Relaxed structures from a DFT study of these cases:
- an antiparallel bilayer of SnS2 in AbC AcB stacking; under a vertical pressure of 4 GPa, sites lettered from the bottom, anions in capitals
- an antiparallel bilayer of SnS2 midway between AbC AcB and AbC BaC stacking; under a vertical pressure of 4 GPa, sites lettered from the bottom, anions in capitals
- an antiparallel bilayer of SnS2 in AbC CbA stacking; under a vertical pressure of 4 GPa, sites lettered from the bottom, anions in capitals
- an antiparallel bilayer of SnS2 sliding from AbC AcB to AbC BaC stacking; under a vertical pressure of 4 GPa, sites lettered from the bottom, anions in capitals
- an antiparallel bilayer of SnS2 with its upper layer shifted 1/6 of the cell's long diagonal from AbC CbA stacking; under a vertical pressure of 4 GPa, sites lettered from the bottom, anions in capitals
- an antiparallel bilayer of SnS2 with its upper layer shifted 5/12 of the cell's long diagonal from AbC CbA stacking; under a vertical pressure of 4 GPa, sites lettered from the bottom, anions in capitals

They can include metastable forms, forms that only their symmetry keeps from distorting, and reference structures, such as a clean host or a free molecule. Many lattices were held, and may come from another functional.

A free-standing sheet (4 S and 2 Sn atoms), relaxed in r2SCAN+rVV10 under a vertical pressure of 4 GPa:
6
Lattice="3.1655 -1.8276 0 3.1655 1.8276 0 0 0 24" pbc="T T F"
S 0 0 7.454
Sn 2.11 0 8.898
S 4.221 0 10.347
S 4.221 0 13.653
Sn 2.11 0 15.102
S 0 0 16.546

A free-standing sheet (4 S and 2 Sn atoms), relaxed in r2SCAN+rVV10 with the layers' lateral shift held under a vertical pressure of 4 GPa:
6
Lattice="3.1655 -1.8276 0 3.1655 1.8276 0 0 0 24" pbc="T T F"
S 0.02 0 7.605
Sn 2.12 0 9.049
S 4.19 0 10.5
S 5.299 0 13.501
Sn 3.156 0 14.951
S 1.041 0 16.394

A free-standing sheet (4 S and 2 Sn atoms), relaxed in r2SCAN+rVV10 under a vertical pressure of 4 GPa:
6
Lattice="3.1655 -1.8276 0 3.1655 1.8276 0 0 0 24" pbc="T T F"
S 0 0 7.793
Sn 2.11 0 9.237
S 4.221 0 10.686
S 0 0 13.313
Sn 4.221 0 14.764
S 2.11 0 16.206

A free-standing sheet (4 S and 2 Sn atoms), relaxed in r2SCAN+rVV10 with the layers' lateral shift held under a vertical pressure of 4 GPa:
6
Lattice="3.1655 -1.8276 0 3.1655 1.8276 0 0 0 24" pbc="T T F"
S 6.319 0 7.764
Sn 2.105 0 9.208
S 4.238 0 10.658
S 0.525 0 13.343
Sn 4.749 0 14.793
S 2.639 0 16.235

A free-standing sheet (4 S and 2 Sn atoms), relaxed in r2SCAN+rVV10 with the layers' lateral shift held under a vertical pressure of 4 GPa:
6
Lattice="3.1655 -1.8276 0 3.1655 1.8276 0 0 0 24" pbc="T T F"
S 6.324 0 7.736
Sn 2.107 0 9.179
S 4.23 0 10.629
S 1.065 0 13.371
Sn 5.273 0 14.821
S 3.159 0 16.264

A free-standing sheet (4 S and 2 Sn atoms), relaxed in rev-vdW-DF2 under a vertical pressure of 4 GPa:
6
Lattice="3.1836 -1.8381 0 3.1836 1.8381 0 0 0 24" pbc="T T F"
S 0 0 7.446
Sn 2.122 0 8.906
S 4.245 0 10.373
S 4.245 0 13.627
Sn 2.122 0 15.094
S 0 0 16.554

A free-standing sheet (4 S and 2 Sn atoms), relaxed in rev-vdW-DF2 with the layers' lateral shift held under a vertical pressure of 4 GPa:
6
Lattice="3.1836 -1.8381 0 3.1836 1.8381 0 0 0 24" pbc="T T F"
S 0.028 0 7.615
Sn 2.135 0 9.075
S 4.204 0 10.546
S 5.336 0 13.455
Sn 3.172 0 14.925
S 1.043 0 16.384

A free-standing sheet (4 S and 2 Sn atoms), relaxed in rev-vdW-DF2 under a vertical pressure of 4 GPa:
6
Lattice="3.1836 -1.8381 0 3.1836 1.8381 0 0 0 24" pbc="T T F"
S 0 0 7.82
Sn 2.122 0 9.28
S 4.245 0 10.748
S 0 0 13.249
Sn 4.245 0 14.723
S 2.122 0 16.18

A free-standing sheet (4 S and 2 Sn atoms), relaxed in rev-vdW-DF2 with the layers' lateral shift held under a vertical pressure of 4 GPa:
6
Lattice="3.1836 -1.8381 0 3.1836 1.8381 0 0 0 24" pbc="T T F"
S 6.351 0 7.789
Sn 2.115 0 9.249
S 4.269 0 10.719
S 0.528 0 13.28
Sn 4.777 0 14.752
S 2.654 0 16.21

A free-standing sheet (4 S and 2 Sn atoms), relaxed in rev-vdW-DF2 with the layers' lateral shift held under a vertical pressure of 4 GPa:
6
Lattice="3.1836 -1.8381 0 3.1836 1.8381 0 0 0 24" pbc="T T F"
S 6.357 0 7.757
Sn 2.118 0 9.217
S 4.259 0 10.687
S 1.076 0 13.313
Sn 5.302 0 14.783
S 3.173 0 16.243

A free-standing sheet (4 S and 2 Sn atoms), relaxed in optB86b-vdW under a vertical pressure of 4 GPa:
6
Lattice="3.1778 -1.8347 0 3.1778 1.8347 0 0 0 24" pbc="T T F"
S 0 0 7.444
Sn 2.119 0 8.905
S 4.237 0 10.373
S 4.237 0 13.627
Sn 2.119 0 15.095
S 0 0 16.556

A free-standing sheet (4 S and 2 Sn atoms), relaxed in optB86b-vdW with the layers' lateral shift held under a vertical pressure of 4 GPa:
6
Lattice="3.1778 -1.8347 0 3.1778 1.8347 0 0 0 24" pbc="T T F"
S 0.027 0 7.61
Sn 2.131 0 9.071
S 4.198 0 10.543
S 5.326 0 13.458
Sn 3.166 0 14.929
S 1.041 0 16.389

A free-standing sheet (4 S and 2 Sn atoms), relaxed in optB86b-vdW under a vertical pressure of 4 GPa:
6
Lattice="3.1778 -1.8347 0 3.1778 1.8347 0 0 0 24" pbc="T T F"
S 0 0 7.814
Sn 2.119 0 9.275
S 4.237 0 10.743
S 0 0 13.254
Sn 4.237 0 14.728
S 2.119 0 16.186

A free-standing sheet (4 S and 2 Sn atoms), relaxed in optB86b-vdW with the layers' lateral shift held under a vertical pressure of 4 GPa:
6
Lattice="3.1778 -1.8347 0 3.1778 1.8347 0 0 0 24" pbc="T T F"
S 6.34 0 7.782
Sn 2.111 0 9.243
S 4.26 0 10.713
S 0.527 0 13.286
Sn 4.768 0 14.758
S 2.649 0 16.217

A free-standing sheet (4 S and 2 Sn atoms), relaxed in optB86b-vdW with the layers' lateral shift held under a vertical pressure of 4 GPa:
6
Lattice="3.1778 -1.8347 0 3.1778 1.8347 0 0 0 24" pbc="T T F"
S 6.346 0 7.751
Sn 2.115 0 9.212
S 4.25 0 10.683
S 1.073 0 13.317
Sn 5.293 0 14.788
S 3.168 0 16.249

A free-standing sheet (4 S and 2 Sn atoms), relaxed in LDA under a vertical pressure of 4 GPa:
6
Lattice="3.1343 -1.8096 0 3.1343 1.8096 0 0 0 24" pbc="T T F"
S 0 0 7.497
Sn 2.09 0 8.945
S 4.179 0 10.399
S 4.179 0 13.601
Sn 2.09 0 15.055
S 0 0 16.503

A free-standing sheet (4 S and 2 Sn atoms), relaxed in LDA with the layers' lateral shift held under a vertical pressure of 4 GPa:
6
Lattice="3.1343 -1.8096 0 3.1343 1.8096 0 0 0 24" pbc="T T F"
S 0.027 0 7.674
Sn 2.101 0 9.121
S 4.14 0 10.581
S 5.252 0 13.421
Sn 3.123 0 14.879
S 1.028 0 16.325

A free-standing sheet (4 S and 2 Sn atoms), relaxed in LDA under a vertical pressure of 4 GPa:
6
Lattice="3.1343 -1.8096 0 3.1343 1.8096 0 0 0 24" pbc="T T F"
S 0 0 7.893
Sn 2.09 0 9.34
S 4.179 0 10.798
S 0 0 13.198
Sn 4.179 0 14.663
S 2.09 0 16.107

A free-standing sheet (4 S and 2 Sn atoms), relaxed in LDA with the layers' lateral shift held under a vertical pressure of 4 GPa:
6
Lattice="3.1343 -1.8096 0 3.1343 1.8096 0 0 0 24" pbc="T T F"
S 6.251 0 7.861
Sn 2.081 0 9.308
S 4.205 0 10.769
S 0.521 0 13.231
Sn 4.703 0 14.694
S 2.612 0 16.138

A free-standing sheet (4 S and 2 Sn atoms), relaxed in LDA with the layers' lateral shift held under a vertical pressure of 4 GPa:
6
Lattice="3.1343 -1.8096 0 3.1343 1.8096 0 0 0 24" pbc="T T F"
S 6.257 0 7.829
Sn 2.085 0 9.275
S 4.196 0 10.736
S 1.061 0 13.264
Sn 5.219 0 14.725
S 3.122 0 16.171

A free-standing sheet (4 S and 2 Sn atoms), relaxed in r2SCAN+rVV10 with the layers' lateral shift held under a vertical pressure of 4 GPa:
6
Lattice="3.1655 -1.8276 0 3.1655 1.8276 0 0 0 24" pbc="T T F"
S 3.16 1.811 7.68
Sn 2.108 -0.007 9.124
S 4.228 0.024 10.574
S 1.063 0.433 13.426
Sn 5.274 0.464 14.876
S 3.16 0.473 16.32
